Relaxed structures: I4/mmm Sr2ZnN2(001) on F-43m GaP(100)

2 cells of Sr2ZnN2(001) on 2 of GaP(100), with [110] along [001]; the film is strained by +0.0% and +0.0% in the plane and +0.1% along its normal. The learned potential PET-MAD placed the film on the substrate, for up to three pairs of terminations. DFT then relaxed up to 6 Å on each side of the interface, with the rest of the substrate held and the rest of the film rigid, and the same atoms of each slab alone.

The interface (14 Ga, 16 N, 14 P, 16 Sr and 8 Zn atoms), relaxed in r2SCAN+rVV10:
68
Lattice="3.8427 3.8427 0 -3.8427 3.8427 0 0 0 56" pbc="T T F"
Ga 1.922 1.923 6.68
P -1.916 3.591 6.81
P 1.925 4.096 6.81
Ga -3.838 3.842 8.257
Ga 0.003 3.841 8.258
P 0.007 1.92 9.642
P -0.002 5.763 9.641
Ga -1.92 1.922 10.989
Ga -1.917 5.763 10.997
P -1.921 3.843 12.35
P 1.921 3.843 12.35
Ga 0 0 13.709
Ga 0 3.843 13.709
P 0 1.921 15.067
P 0 5.764 15.067
Ga -1.921 1.921 16.426
Ga 1.921 1.921 16.426
P -1.921 3.843 17.785
P 1.921 3.843 17.785
Ga 0 0 19.143
Ga 0.001 3.842 19.136
P 0 1.926 20.495
P 0 5.759 20.494
Ga -1.92 5.76 21.85
Ga -1.921 1.924 21.85
P -2.118 3.842 23.268
P 2.116 3.842 23.256
Ga 0.003 3.841 24.099
Sr -1.901 1.909 25.857
Sr -1.904 5.766 25.857
N 0.011 3.839 26.01
N 0.005 0.004 26.451
Zn 0.026 3.832 27.878
Zn -3.811 3.83 28.225
N 0.039 3.824 29.685
N -3.798 3.821 30.04
Sr -1.881 1.903 30.069
Sr -1.881 5.745 30.069
Sr -3.801 3.823 32.436
Sr 0.042 3.823 32.436
N -1.88 1.902 32.634
N -1.88 5.745 32.634
Zn -1.88 1.902 34.462
Zn -1.88 5.745 34.462
N -1.88 1.902 36.289
N -1.88 5.745 36.289
Sr -3.801 3.823 36.488
Sr 0.042 3.823 36.488
Sr -1.88 1.902 38.837
Sr -1.88 5.745 38.837
N -3.801 3.823 39.036
N 0.042 3.823 39.036
Zn -3.801 3.823 40.863
Zn 0.042 3.823 40.863
N -3.801 3.823 42.691
N 0.042 3.823 42.691
Sr -1.88 1.902 42.889
Sr -1.88 5.745 42.889
Sr -3.805 3.823 45.233
Sr 0.038 3.823 45.233
N -1.881 1.902 45.415
N -1.881 5.744 45.415
Zn -1.878 1.903 47.239
Zn -1.878 5.746 47.239
N -1.876 1.902 49.059
N -1.876 5.745 49.059
Sr -3.796 3.825 49.349
Sr 0.047 3.825 49.349

The strained slab of I4/mmm Sr2ZnN2(001) alone (16 N, 16 Sr and 8 Zn atoms), relaxed in r2SCAN+rVV10:
40
Lattice="3.8427 3.8427 0 -3.8427 3.8427 0 0 0 38.4" pbc="T T F"
Sr -1.869 1.895 7.562
Sr -1.869 5.737 7.562
N -3.792 3.816 7.791
N 0.051 3.816 7.791
Zn -3.791 3.816 9.614
Zn 0.051 3.816 9.614
N -3.791 3.815 11.435
N 0.051 3.815 11.435
Sr -1.869 1.893 11.638
Sr -1.87 5.736 11.638
Sr -3.791 3.814 13.972
Sr 0.052 3.814 13.972
N -1.87 1.893 14.17
N -1.87 5.736 14.17
Zn -1.87 1.893 15.998
Zn -1.87 5.736 15.998
N -1.87 1.893 17.825
N -1.87 5.736 17.825
Sr -3.791 3.814 18.024
Sr 0.052 3.814 18.024
Sr -1.87 1.893 20.373
Sr -1.87 5.736 20.373
N -3.791 3.815 20.572
N 0.052 3.814 20.572
Zn -3.791 3.814 22.399
Zn 0.052 3.814 22.399
N -3.791 3.814 24.227
N 0.052 3.814 24.227
Sr -1.87 1.893 24.425
Sr -1.87 5.736 24.425
Sr -3.795 3.814 26.768
Sr 0.048 3.814 26.768
N -1.87 1.893 26.951
N -1.87 5.736 26.951
Zn -1.868 1.895 28.775
Zn -1.868 5.737 28.775
N -1.866 1.893 30.595
N -1.866 5.736 30.595
Sr -3.786 3.816 30.884
Sr 0.057 3.816 30.884

The interface (14 Ga, 16 N, 14 P, 16 Sr and 8 Zn atoms), relaxed in r2SCAN+rVV10:
68
Lattice="3.8427 3.8427 0 -3.8427 3.8427 0 0 0 57.6" pbc="T T F"
P -1.919 3.831 6.713
Ga -3.376 3.841 8.406
Ga -0.467 3.842 8.41
P 0.002 1.92 9.688
P 0 5.765 9.688
Ga 1.923 1.947 11.068
Ga 1.922 5.737 11.066
P -1.922 3.842 12.41
P 1.921 3.842 12.437
Ga 0 0 13.776
Ga 0 3.843 13.776
P 0 1.921 15.135
P 0 5.764 15.135
Ga -1.921 1.921 16.494
Ga 1.921 1.921 16.494
P -1.921 3.843 17.852
P 1.921 3.843 17.852
Ga 0 0 19.211
Ga 0 3.843 19.211
P 0 1.928 20.532
P 0 5.757 20.603
Ga -1.861 1.919 21.93
Ga 1.861 1.92 21.931
P -1.951 3.844 23.305
P 1.953 3.845 23.308
Ga 0.003 6.834 24.504
Ga 0 4.232 24.585
P -0.027 2.376 26.108
Sr -1.892 4.475 27.407
Sr 1.86 4.473 27.41
N -0.009 2.612 27.814
N -0.016 6.394 27.862
Zn -0.014 2.538 29.622
Zn -0.012 6.435 29.667
N -0.01 2.557 31.419
N -0.01 6.411 31.494
Sr -1.928 4.485 31.643
Sr 1.908 4.485 31.643
Sr -0.01 2.563 33.984
Sr -0.01 6.405 33.984
N -1.931 4.484 34.182
N 1.912 4.484 34.182
Zn -1.931 4.484 36.01
Zn 1.911 4.484 36.01
N -1.931 4.484 37.837
N 1.911 4.484 37.837
Sr -0.01 2.563 38.036
Sr -0.01 6.405 38.036
Sr -1.931 4.484 40.385
Sr 1.912 4.484 40.385
N -0.01 2.563 40.584
N -0.01 6.405 40.584
Zn -0.01 2.563 42.411
Zn -0.01 6.405 42.411
N -0.01 2.563 44.239
N -0.01 6.405 44.239
Sr -1.931 4.484 44.437
Sr 1.912 4.484 44.437
Sr -0.014 2.562 46.78
Sr -0.014 6.405 46.78
N -1.932 4.484 46.963
N 1.911 4.484 46.963
Zn -1.929 4.485 48.787
Zn 1.913 4.485 48.787
N -1.928 4.484 50.607
N 1.915 4.484 50.607
Sr -0.005 2.565 50.896
Sr -0.005 6.407 50.896
